Relaxed structures from a DFT study of an O vacancy near the interface of amorphous Al2O3 on amorphous InGaZnO4

They can include metastable forms and reference structures, such as a clean host or a free molecule. Learned potentials proposed many of the starting structures, and made any amorphous part.

A reaction's end (Al52Ga20H2In20O157Zn20, charge +2), relaxed in r2SCAN:
271
Lattice="11 0 0 0 11 0 0 0 25.6374" pbc="T T T"
Ga 8.306 3.74 0.343
O 7.605 9.486 0.273
O 0.29 9.929 0.282
In 2.595 3.96 0.515
Zn 6.934 0.253 0.654
Zn 3.569 0.544 0.681
O 5.753 7.18 0.689
Ga 5.724 5.298 1.116
O 9.016 5.299 1.135
In 3.615 7.516 1.063
O 1.421 7.721 1.142
In 9.435 9.084 1.119
O 5.903 3.225 1.215
In 10.981 6.148 1.16
O 3.869 5.393 1.348
O 3.122 2.209 1.642
O 3.388 9.804 1.582
O 9.073 2.638 1.651
Zn 10.976 2.898 1.656
O 0.437 0.985 1.791
Zn 1.516 9.641 1.844
O 0.953 4.463 2.183
O 5.855 0.273 2.337
Ga 5.85 2.087 2.597
O 9.689 7.512 2.599
O 8.871 10.548 2.594
O 6.466 5.523 2.917
Zn 8.547 5.745 3.002
O 4.398 7.707 3.064
Ga 10.441 0.301 3.159
Ga 2.889 2.009 3.428
In 4.4 9.882 3.435
Zn 8.852 2.813 3.546
O 0.467 9.709 3.515
O 1.137 6.711 3.707
O 7.172 2.021 3.907
O 4.64 2.669 3.909
Ga 1.42 4.865 3.941
Zn 5.075 4.663 4.042
Ga 10.823 7.964 3.999
O 3.013 0.343 4.141
Zn 2.966 7.112 4.188
In 6.166 7.307 4.238
O 9.391 4.461 4.338
In 7.5 10.88 4.251
O 1.692 2.991 4.38
O 6.139 9.349 4.438
O 10.134 1.429 4.586
O 3.271 5.173 4.564
Zn 1.71 10.17 4.976
O 8.009 6.853 5.109
O 3.047 8.813 5.113
Ga 5.719 2.311 5.51
Zn 0.031 3.021 5.57
O 6.211 4.114 5.636
O 8.837 10.089 5.708
O 10.796 8.119 5.82
O 0.886 4.898 5.852
O 6.521 0.765 5.993
In 8.319 4.927 6.049
O 5.128 6.724 6.025
In 2.793 3.988 6.314
O 4.066 2.22 6.559
In 9.882 0.564 6.714
Zn 0.369 6.488 6.723
In 8.79 8.202 6.69
O 0.975 10.717 6.704
In 3.932 8.121 6.847
O 9.634 2.714 7.033
Zn 2.546 0.958 7.074
O 1.415 2.575 7.142
Zn 5.667 5.328 7.305
O 9.525 6.208 7.42
O 1.938 7.59 7.649
O 4.437 9.946 7.59
Ga 0.895 9.193 7.803
In 6.496 10.741 7.764
O 7.406 4.512 7.945
O 7.155 8.745 7.934
O 3.991 4.421 8.053
O 8.467 0.43 8.328
Ga 4.372 2.6 8.469
O 10.202 8.875 8.48
O 6.053 1.85 8.588
In 8.051 2.584 8.551
In 0.209 3.098 8.744
O 3.327 1.049 8.984
O 5.5 6.378 9.033
Zn 8.672 5.511 9.06
O 10.92 1.046 9.178
O 1.969 9.754 9.264
Ga 3.919 10.179 9.35
Zn 2.193 7.52 9.646
O 9.495 3.83 9.709
In 6.348 8.151 9.746
Zn 1.583 0.57 9.909
O 1.658 3.8 10.04
Ga 4.503 5.191 10.033
O 5.774 10.432 10.001
Ga 9.945 7.9 10.056
O 8.262 7.028 10.23
O 4.021 8.477 10.208
In 9.396 0.157 10.293
O 4.509 3.302 10.353
O 0.422 6.895 10.414
Zn 5.995 1.533 10.55
O 7.944 1.715 10.616
O 3.04 6.145 10.754
Ga 2.859 2.947 11.223
O 9.664 9.313 11.247
H 1.909 9.454 11.423
O 2.188 1.277 11.589
In 1.145 5.229 11.607
H 1.312 9.035 11.619
In 9.194 2.922 11.744
Ga 4.296 7.366 11.744
O 5.434 5.842 11.799
Zn 7.548 6.289 12.001
O 5.939 8.443 12.095
O 10.15 0.885 12.217
Zn 5.667 10.345 12.186
O 5.273 1.181 12.29
O 0.073 3.445 12.349
O 8.235 4.605 12.477
O 2.798 4.1 12.639
Ga 0.859 1.237 12.871
Ga 9.726 8.957 13.067
Zn 4.454 4.757 13.276
O 3.361 7.741 13.253
O 8.313 7.731 13.264
O 0.298 5.587 13.532
O 0.43 8.238 13.489
Ga 2.11 9.071 13.517
Ga 6.056 1.967 13.725
O 7.931 2.142 13.743
Ga 6.728 8.412 13.894
O 1.565 10.776 13.871
O 5.966 3.783 13.953
Al 0.017 3.928 14.13
Al 7.789 4.087 14.098
O 6.44 10.212 14.116
O 0.531 2.159 14.428
O 9.527 10.015 14.55
Al 0.492 6.875 14.643
In 9.419 1.114 14.905
O 9.391 3.788 14.96
O 7.445 5.627 15.031
O 4.154 5.718 15.152
O 3.028 9.214 15.185
Al 3.669 7.534 15.275
O 5.689 7.635 15.26
O 5.422 1.457 15.416
O 2.002 6.733 15.474
O 3.099 3.367 15.741
O 10.174 7.246 15.725
Al 1.935 10.489 15.701
Al 6.276 10.934 15.731
O 0.777 4.263 15.82
Al 5.809 5.729 15.81
Al 2.5 5.034 15.951
Al 9.804 9.027 16.047
Al 1.37 2.526 16.096
Al 8.579 6.524 16.125
O 7.913 0.315 16.304
O 2.25 1.046 16.321
O 8.129 8.317 16.296
Al 4.603 2.753 16.408
O 0.419 9.757 16.381
O 10.495 1.919 16.656
Al 9.648 3.536 16.784
O 5.7 4.156 16.756
O 5.513 9.767 16.799
Al 6.493 8.249 16.978
O 8.873 5.15 17.23
O 7.979 2.827 17.325
O 3.93 7.663 17.259
O 6.67 6.419 17.361
Al 7.202 4.371 17.681
O 2.471 5.253 17.736
O 2.707 10.199 17.686
Al 4.155 9.321 17.844
Al 7.886 1.16 17.864
O 4.29 1.972 17.941
O 1.539 2.653 18.046
Al 0.958 9.63 18.1
Al 2.623 1.1 18.174
Al 2.715 6.883 18.328
O 10.302 3.569 18.53
O 1.364 7.977 18.513
O 10.183 9.141 18.591
O 6.45 0.53 18.659
Al 10.871 1.832 18.668
Al 1.175 4.351 18.669
O 6.737 8.516 18.736
O 0.874 0.261 18.838
O 9.304 0.865 18.85
O 0.127 5.784 18.896
Al 9.459 5.091 19.248
Al 7.202 6.814 19.2
O 8.945 6.872 19.323
Al 10.701 7.477 19.282
O 7.442 4.796 19.374
Al 5.104 1.54 19.496
O 4.528 9.361 19.628
Al 9.467 10.331 19.704
Al 6.359 9.985 19.826
O 3.326 0.924 19.901
O 3.442 6.746 19.931
O 1.905 4.273 20.348
O 5.929 6.419 20.377
O 0.461 1.963 20.457
O 5.992 2.826 20.467
O 7.975 10.185 20.535
Al 0.969 0.24 20.742
Al 4.823 7.791 20.747
Al 6.14 4.651 20.834
O 5.549 0.376 20.895
O 2.057 9.787 20.856
O 9.768 4.754 20.968
O 0.114 7.509 21.008
Al 3.747 10.503 20.962
Al 2.954 5.509 21.089
O 10.443 10.408 21.117
Al 1.317 3.033 21.497
O 6.177 8.809 21.469
O 4.38 4.602 21.663
Al 6.603 1.68 21.842
Al 0.056 5.819 21.845
Al 1.658 8.206 21.797
O 3.605 8.252 22.017
O 1.823 6.31 22.177
Al 7.581 9.626 22.165
O 8.274 2.362 22.268
O 7.192 4.881 22.33
Al 8.876 4.218 22.418
O 2.704 2.486 22.526
O 1.004 0.508 22.552
O 0.444 4.004 22.651
O 3.861 10.943 22.778
Al 4.154 3.399 22.949
Al 10.608 10.273 22.903
O 6.979 0.119 23.018
O 9.057 9.099 23.015
O 5.623 2.431 23.145
O 9.797 5.969 23.123
Al 2.473 0.881 23.332
O 0.765 8.886 23.3
O 5.032 6.451 23.638
Al 4.161 7.926 23.644
Al 6.589 5.776 23.748
Al 9.288 7.49 23.797
Al 5.347 10.839 23.753
Al 8.727 1.746 23.888
O 10.01 0.546 24.217
O 9.326 3.56 24.228
O 7.593 7.181 24.221
Al 0.115 3.946 24.349
O 5.382 9.134 24.276
O 4.083 3.497 24.717
O 2.843 8.073 24.772
O 2.151 0.549 24.99
Al 5.734 2.665 25.041
Al 1.059 8.418 25.033
O 6.712 4.614 25.129
O 5.208 0.83 25.234
O 7.52 1.962 25.195
O 1.027 5.158 25.222
Al 6.584 8.237 25.236
O 10.277 7.683 25.267
O 0.581 2.588 25.376
Al 0.452 0.757 25.54

A reaction's end (Al52Ga20H2In20O157Zn20, charge +2), relaxed in r2SCAN:
271
Lattice="11 0 0 0 11 0 0 0 25.6374" pbc="T T T"
O 7.568 9.492 0.222
O 0.268 9.918 0.238
Ga 8.302 3.751 0.314
In 2.574 3.942 0.521
Zn 6.946 0.263 0.681
Zn 3.543 0.54 0.672
O 5.695 7.2 0.665
In 9.403 9.087 1.041
Ga 5.692 5.309 1.066
O 8.979 5.317 1.107
In 3.57 7.514 1.082
O 1.387 7.723 1.145
O 5.84 3.23 1.173
In 10.954 6.137 1.167
O 3.84 5.383 1.349
O 9.08 2.648 1.61
Zn 10.982 2.889 1.638
O 3.319 9.851 1.648
O 0.411 0.963 1.749
O 3.087 2.181 1.678
Zn 1.444 9.649 1.836
O 0.937 4.457 2.191
O 5.823 0.281 2.373
O 9.634 7.545 2.525
O 8.779 10.604 2.459
Ga 5.766 2.116 2.561
O 6.389 5.558 2.856
Zn 8.451 5.807 2.951
Ga 10.35 0.306 3.081
O 4.284 7.71 3.09
Ga 2.833 2.006 3.471
Zn 8.843 2.874 3.5
O 0.382 9.729 3.502
In 4.241 9.891 3.531
O 1.021 6.688 3.721
O 7.133 2.115 3.824
O 4.585 2.689 3.9
Zn 4.95 4.704 3.926
Ga 1.311 4.851 3.992
Ga 10.72 7.974 3.957
In 7.356 10.919 4.106
Zn 2.848 7.1 4.224
In 6.039 7.324 4.244
O 2.918 0.397 4.341
O 9.388 4.533 4.258
O 1.624 2.998 4.391
O 10.094 1.457 4.5
O 6 9.391 4.502
O 3.187 5.181 4.597
O 7.935 6.871 4.955
O 2.904 8.809 5.11
Zn 1.538 10.152 5.053
Ga 5.776 2.448 5.455
O 6.173 4.27 5.494
O 8.743 10.049 5.457
Zn 0.132 2.92 5.673
O 10.645 8.116 5.765
In 8.298 4.971 5.945
O 6.657 0.938 5.959
O 0.845 4.889 5.951
O 5.074 6.814 6.085
In 2.798 4.059 6.418
In 9.75 0.516 6.47
In 8.648 8.209 6.518
O 4.205 2.375 6.596
Zn 0.254 6.528 6.73
O 0.811 10.73 6.772
Zn 2.809 0.925 6.903
In 3.872 8.265 6.865
O 9.76 2.592 7.071
O 1.546 2.502 7.205
Zn 5.678 5.332 7.242
O 4.175 10.381 7.225
O 9.356 6.296 7.393
O 1.721 7.667 7.618
In 6.388 10.808 7.631
O 7.438 4.328 7.748
O 7.045 8.806 7.726
Ga 0.826 9.286 7.944
O 4.05 4.506 8.109
O 8.462 0.384 8.167
Ga 4.44 2.63 8.539
In 8.063 2.495 8.553
O 6.071 1.774 8.718
O 10.146 9.054 8.691
In 0.184 3.047 8.752
Zn 8.448 5.484 9.015
O 4.181 8.276 8.973
O 3.344 1.113 9.071
Ga 3.885 10.193 9.095
O 6.031 6.058 9.156
O 1.998 9.752 9.407
Zn 2.261 7.489 9.524
In 6.306 8.083 9.517
O 10.907 1.198 9.708
O 9.387 3.784 9.694
O 5.671 10.279 9.8
Zn 1.652 0.598 9.949
O 1.606 3.936 9.997
In 9.367 10.887 10.02
Ga 4.693 5.198 10.05
O 8.311 7.054 10.237
Ga 9.987 7.878 10.163
O 4.522 3.362 10.368
O 0.5 6.899 10.409
Zn 6.071 1.064 10.643
O 8.007 1.416 10.636
O 3.291 6.331 10.661
Ga 2.852 3.119 11.131
O 9.767 9.338 11.335
In 1.031 5.255 11.614
O 2.199 1.455 11.659
In 9.145 2.77 11.746
H 5.488 9.362 11.73
O 5.555 5.752 11.936
O 5.737 8.434 11.883
Zn 7.62 6.254 12.001
Ga 4.338 7.112 11.99
H 3.142 9.722 12.007
O 5.095 1.209 12.314
O 0.003 3.452 12.34
O 8.228 4.525 12.442
O 2.777 4.287 12.535
Zn 3.486 0.336 12.71
O 10.081 0.917 12.772
Ga 0.808 1.456 12.934
Ga 9.761 9.019 13.146
O 8.237 7.821 13.183
Ga 2.261 9.089 13.346
Zn 4.392 4.663 13.424
O 3.295 7.479 13.376
O 0.54 8.342 13.457
O 0.333 5.639 13.576
Ga 6.012 1.893 13.729
O 7.839 2.132 13.727
O 1.812 10.945 13.823
Ga 6.74 8.559 13.917
O 5.921 3.73 14.01
Al 7.763 4.036 14.072
O 6.398 10.287 14.136
Al 0.043 3.988 14.162
O 0.974 2.482 14.389
Al 0.575 6.979 14.637
O 9.511 9.924 14.692
In 9.331 1.041 14.844
O 9.409 3.743 14.898
O 7.47 5.596 15.01
O 3.126 9.238 15.068
O 4.16 5.712 15.236
O 5.714 7.637 15.222
Al 3.682 7.524 15.293
O 5.339 1.432 15.425
O 2.004 6.766 15.583
O 10.215 7.259 15.693
Al 2.042 10.494 15.669
O 3.11 3.428 15.797
Al 5.839 5.716 15.811
Al 6.242 10.936 15.753
O 0.701 4.311 15.995
Al 2.478 5.072 16.039
Al 1.433 2.552 16.111
Al 8.631 6.506 16.065
Al 9.855 9.001 16.216
O 7.876 0.332 16.3
O 2.313 1.053 16.323
O 8.157 8.259 16.329
O 0.544 9.72 16.316
Al 4.616 2.774 16.422
O 10.551 1.889 16.525
Al 9.755 3.548 16.717
O 5.747 4.133 16.753
O 5.537 9.743 16.819
Al 6.517 8.223 16.97
O 8.91 5.149 17.196
O 8.05 2.827 17.292
O 3.936 7.669 17.268
O 6.648 6.401 17.362
Al 7.256 4.354 17.647
O 2.769 10.191 17.659
Al 7.9 1.177 17.845
O 2.51 5.25 17.81
Al 4.202 9.305 17.871
O 4.313 1.992 17.956
Al 1.032 9.627 18.035
O 1.559 2.627 18.053
Al 2.665 1.097 18.163
Al 2.731 6.893 18.348
O 10.153 9.127 18.395
O 10.328 3.538 18.502
O 1.371 7.986 18.527
Al 10.899 1.809 18.641
Al 1.168 4.338 18.649
O 6.473 0.537 18.658
O 6.745 8.502 18.735
O 0.896 0.227 18.807
O 9.336 0.84 18.793
O 0.124 5.774 18.855
Al 9.465 5.075 19.212
Al 7.207 6.793 19.179
Al 10.705 7.458 19.237
O 7.466 4.785 19.347
O 8.954 6.871 19.306
Al 5.126 1.537 19.494
O 4.55 9.352 19.644
Al 9.48 10.295 19.627
Al 6.38 9.976 19.815
O 3.347 0.906 19.891
O 3.449 6.755 19.952
O 1.877 4.27 20.345
O 0.466 1.928 20.434
O 5.941 6.404 20.369
O 6.004 2.822 20.465
O 8.005 10.172 20.506
Al 0.986 0.208 20.706
Al 6.148 4.64 20.816
Al 4.843 7.778 20.765
O 2.084 9.772 20.84
O 5.571 0.368 20.892
O 9.777 4.738 20.934
O 0.124 7.5 20.964
O 10.472 10.334 21.039
Al 3.766 10.493 20.96
Al 2.949 5.494 21.079
Al 1.294 3.017 21.479
O 6.2 8.801 21.465
O 4.373 4.585 21.65
Al 6.606 1.678 21.837
Al 0.054 5.812 21.809
Al 1.668 8.192 21.77
O 3.611 8.248 22.021
Al 7.596 9.632 22.145
O 1.816 6.3 22.166
O 8.274 2.358 22.256
O 7.197 4.871 22.312
Al 8.888 4.216 22.395
O 0.993 0.477 22.518
O 2.683 2.47 22.505
O 0.421 3.987 22.637
O 3.865 10.948 22.766
Al 4.134 3.381 22.934
Al 10.61 10.245 22.853
O 6.989 0.117 23.014
O 9.068 9.091 22.987
O 5.606 2.414 23.137
O 9.782 5.962 23.08
Al 2.458 0.863 23.307
O 0.768 8.866 23.27
O 5.027 6.447 23.619
Al 4.143 7.916 23.65
Al 6.584 5.771 23.72
Al 9.277 7.476 23.767
Al 5.349 10.84 23.75
Al 8.713 1.737 23.876
O 10.004 0.54 24.181
O 9.32 3.557 24.217
O 7.58 7.181 24.203
Al 0.11 3.94 24.338
O 5.356 9.135 24.256
O 4.052 3.48 24.703
O 2.827 8.064 24.782
O 2.141 0.533 24.966
Al 5.712 2.651 25.026
Al 1.04 8.401 25.012
O 6.697 4.62 25.108
O 5.199 0.817 25.244
O 7.505 1.964 25.183
O 1.007 5.152 25.224
O 10.271 7.664 25.23
Al 6.551 8.233 25.207
O 0.591 2.58 25.354
Al 0.436 0.747 25.502

A reaction's end (Al52Ga20H2In20O157Zn20, charge +2), relaxed in r2SCAN:
271
Lattice="11 0 0 0 11 0 0 0 25.6374" pbc="T T T"
O 7.574 9.493 0.235
O 0.269 9.92 0.248
Ga 8.298 3.733 0.324
In 2.573 3.938 0.542
Zn 6.932 0.254 0.703
Zn 3.55 0.537 0.694
O 5.693 7.197 0.658
Ga 5.697 5.309 1.078
O 8.987 5.305 1.084
In 3.578 7.515 1.103
O 1.394 7.722 1.144
In 9.406 9.087 1.064
O 5.854 3.226 1.188
In 10.96 6.132 1.154
O 3.845 5.383 1.357
O 9.071 2.641 1.634
O 3.09 2.17 1.701
Zn 10.973 2.887 1.658
O 3.313 9.869 1.7
O 0.401 0.961 1.768
Zn 1.441 9.639 1.847
O 0.94 4.457 2.179
O 5.822 0.275 2.388
O 9.637 7.517 2.519
O 8.784 10.577 2.511
Ga 5.779 2.106 2.575
O 6.41 5.57 2.861
Zn 8.456 5.778 2.931
Ga 10.357 0.301 3.115
O 4.324 7.715 3.102
Ga 2.853 2.003 3.497
Zn 8.856 2.855 3.535
O 0.374 9.706 3.5
In 4.242 9.893 3.578
O 1.054 6.684 3.708
O 7.141 2.097 3.846
O 4.604 2.684 3.911
Zn 4.981 4.708 3.948
Ga 1.319 4.848 3.985
Ga 10.719 7.933 3.955
O 9.386 4.54 4.246
Zn 2.887 7.085 4.239
In 7.391 10.915 4.176
In 6.084 7.345 4.273
O 1.605 2.991 4.358
O 2.91 0.421 4.457
O 10.084 1.432 4.543
O 6.006 9.414 4.545
O 3.199 5.162 4.583
O 7.964 6.91 5.015
O 2.928 8.803 5.109
Zn 1.495 10.068 5.07
Ga 5.825 2.456 5.467
O 6.209 4.278 5.495
O 8.74 10.057 5.578
Zn 0.151 2.882 5.667
O 10.685 8.106 5.752
O 0.855 4.88 5.941
O 6.728 0.967 6.022
In 8.323 4.996 5.95
O 5.061 6.799 6.072
In 2.807 4.076 6.416
In 9.775 0.503 6.59
O 4.223 2.394 6.56
In 8.723 8.215 6.642
Zn 2.877 0.9 6.67
Zn 0.302 6.53 6.734
O 0.827 10.717 6.778
In 3.915 8.274 6.882
O 9.759 2.61 7.075
O 1.575 2.489 7.183
O 4.197 10.391 7.19
Zn 5.699 5.372 7.269
O 9.419 6.252 7.402
O 1.786 7.657 7.602
In 6.477 10.792 7.676
O 7.434 4.369 7.761
O 7.05 8.768 7.794
Ga 0.854 9.263 7.94
O 4.059 4.513 8.101
O 8.525 0.392 8.329
In 8.047 2.517 8.542
Ga 4.437 2.627 8.49
O 10.155 8.916 8.547
O 6.072 1.808 8.674
In 0.192 3.09 8.708
Zn 8.435 5.521 9.014
O 4.18 8.313 9.006
O 3.388 1.129 9.094
Ga 3.905 10.235 9.051
O 6.011 6.118 9.19
O 2.002 9.765 9.404
Zn 2.304 7.502 9.521
O 10.932 1.241 9.652
O 9.395 3.818 9.681
In 6.3 8.161 9.652
O 5.694 10.348 9.739
Zn 1.669 0.636 9.835
O 1.597 3.954 9.997
Ga 4.705 5.188 10.048
Ga 9.997 7.883 10.091
O 8.336 7.046 10.25
In 9.364 0.097 10.333
O 4.53 3.347 10.343
O 0.534 6.938 10.409
Zn 5.961 1.117 10.621
O 7.876 1.577 10.672
O 3.271 6.296 10.689
Ga 2.865 3.114 11.081
O 9.77 9.313 11.289
H 3.396 9.901 11.478
O 2.198 1.457 11.631
In 1.117 5.311 11.598
H 4.13 9.761 11.614
In 9.059 2.939 11.68
O 5.498 5.62 11.945
O 5.782 8.327 11.877
Zn 7.569 6.332 12.004
Ga 4.4 7.099 11.963
O 10.991 3.426 12.323
O 10.023 0.863 12.431
O 5.066 1.314 12.362
O 8.239 4.629 12.501
O 2.752 4.192 12.572
Ga 0.662 1.608 12.654
Zn 3.47 0.655 12.997
Ga 9.697 8.973 13.096
O 8.191 7.86 13.211
O 3.318 7.611 13.301
Zn 4.444 4.563 13.359
O 0.277 5.588 13.519
O 0.461 8.261 13.488
Ga 6.548 8.617 13.65
Ga 2.14 8.997 13.552
Ga 6.12 1.843 13.748
O 7.938 2.144 13.717
O 1.942 10.826 13.727
O 5.973 3.687 14.057
Al 7.777 4.068 14.105
O 6.403 10.347 14.108
Al 0.009 3.942 14.15
O 0.657 2.207 14.382
Al 0.516 6.872 14.641
O 9.594 9.98 14.612
In 9.431 1.069 14.816
O 9.397 3.758 14.95
O 7.477 5.613 15.025
O 4.175 5.692 15.179
O 5.701 7.665 15.174
O 3.101 9.169 15.181
Al 3.72 7.491 15.297
O 5.381 1.425 15.438
O 2.016 6.722 15.489
O 3.121 3.364 15.705
O 10.195 7.229 15.709
Al 6.285 10.924 15.748
O 0.787 4.269 15.826
Al 5.846 5.734 15.78
Al 2.083 10.433 15.807
Al 2.513 5.028 15.962
Al 1.39 2.515 16.066
Al 8.588 6.528 16.124
Al 9.856 9.007 16.112
O 7.924 0.332 16.282
O 2.302 1.046 16.295
Al 4.632 2.771 16.399
O 8.193 8.312 16.362
O 0.52 9.719 16.353
O 10.525 1.9 16.596
Al 9.657 3.51 16.766
O 5.716 4.168 16.765
O 5.523 9.751 16.801
Al 6.53 8.255 16.929
O 8.889 5.137 17.221
O 7.996 2.82 17.322
O 6.686 6.433 17.325
O 3.948 7.635 17.268
O 2.758 10.181 17.649
Al 7.219 4.364 17.668
O 2.488 5.232 17.745
Al 7.902 1.151 17.844
O 4.306 2.002 17.941
Al 4.2 9.282 17.865
O 1.555 2.64 18.02
Al 0.994 9.614 18.095
Al 2.657 1.121 18.166
Al 2.732 6.86 18.335
O 10.32 3.547 18.507
O 1.386 7.966 18.517
O 10.198 9.134 18.518
O 6.465 0.526 18.645
Al 10.892 1.812 18.638
Al 1.173 4.336 18.654
O 6.725 8.513 18.716
O 0.912 0.248 18.808
O 9.33 0.841 18.815
O 0.127 5.774 18.863
Al 9.46 5.084 19.22
Al 7.202 6.817 19.177
O 8.95 6.875 19.303
Al 10.708 7.461 19.258
O 7.447 4.8 19.356
Al 5.126 1.541 19.484
O 4.532 9.35 19.64
Al 9.474 10.307 19.672
Al 6.368 9.974 19.817
O 3.349 0.916 19.881
O 3.445 6.736 19.942
O 1.891 4.266 20.339
O 0.472 1.944 20.43
O 5.933 6.415 20.363
O 6.001 2.824 20.461
O 7.989 10.169 20.517
Al 0.98 0.226 20.724
Al 6.142 4.649 20.822
Al 4.828 7.779 20.764
O 2.071 9.782 20.837
O 5.563 0.371 20.883
O 9.771 4.744 20.941
O 0.121 7.5 20.982
Al 3.76 10.503 20.959
Al 2.949 5.493 21.089
O 10.46 10.376 21.079
Al 1.302 3.022 21.486
O 6.186 8.803 21.462
O 4.375 4.587 21.657
Al 6.6 1.68 21.839
Al 0.051 5.812 21.827
Al 1.663 8.198 21.782
O 3.599 8.248 22.022
O 1.815 6.298 22.172
Al 7.583 9.628 22.156
O 8.268 2.359 22.258
O 7.192 4.876 22.316
Al 8.881 4.217 22.403
O 1.001 0.496 22.533
O 2.689 2.479 22.513
O 0.425 3.992 22.639
O 3.864 10.952 22.768
Al 4.137 3.389 22.949
Al 10.609 10.26 22.88
O 6.98 0.119 23.012
O 9.061 9.092 22.996
O 5.605 2.416 23.143
O 9.777 5.963 23.091
Al 2.466 0.874 23.325
O 0.772 8.878 23.28
O 5.023 6.45 23.606
Al 6.579 5.772 23.729
Al 4.144 7.921 23.653
Al 9.274 7.479 23.779
Al 5.346 10.846 23.757
Al 8.714 1.74 23.88
O 10.005 0.543 24.192
O 9.323 3.551 24.216
O 7.577 7.181 24.21
Al 0.113 3.935 24.344
O 5.364 9.138 24.254
O 4.05 3.475 24.718
O 2.839 8.083 24.795
O 2.147 0.535 24.983
Al 5.715 2.656 25.038
Al 1.046 8.407 25.021
O 6.688 4.614 25.109
O 7.506 1.963 25.188
O 1.017 5.151 25.216
O 10.274 7.671 25.236
Al 6.556 8.238 25.215
O 5.198 0.817 25.252
O 0.589 2.579 25.367
Al 0.44 0.749 25.524
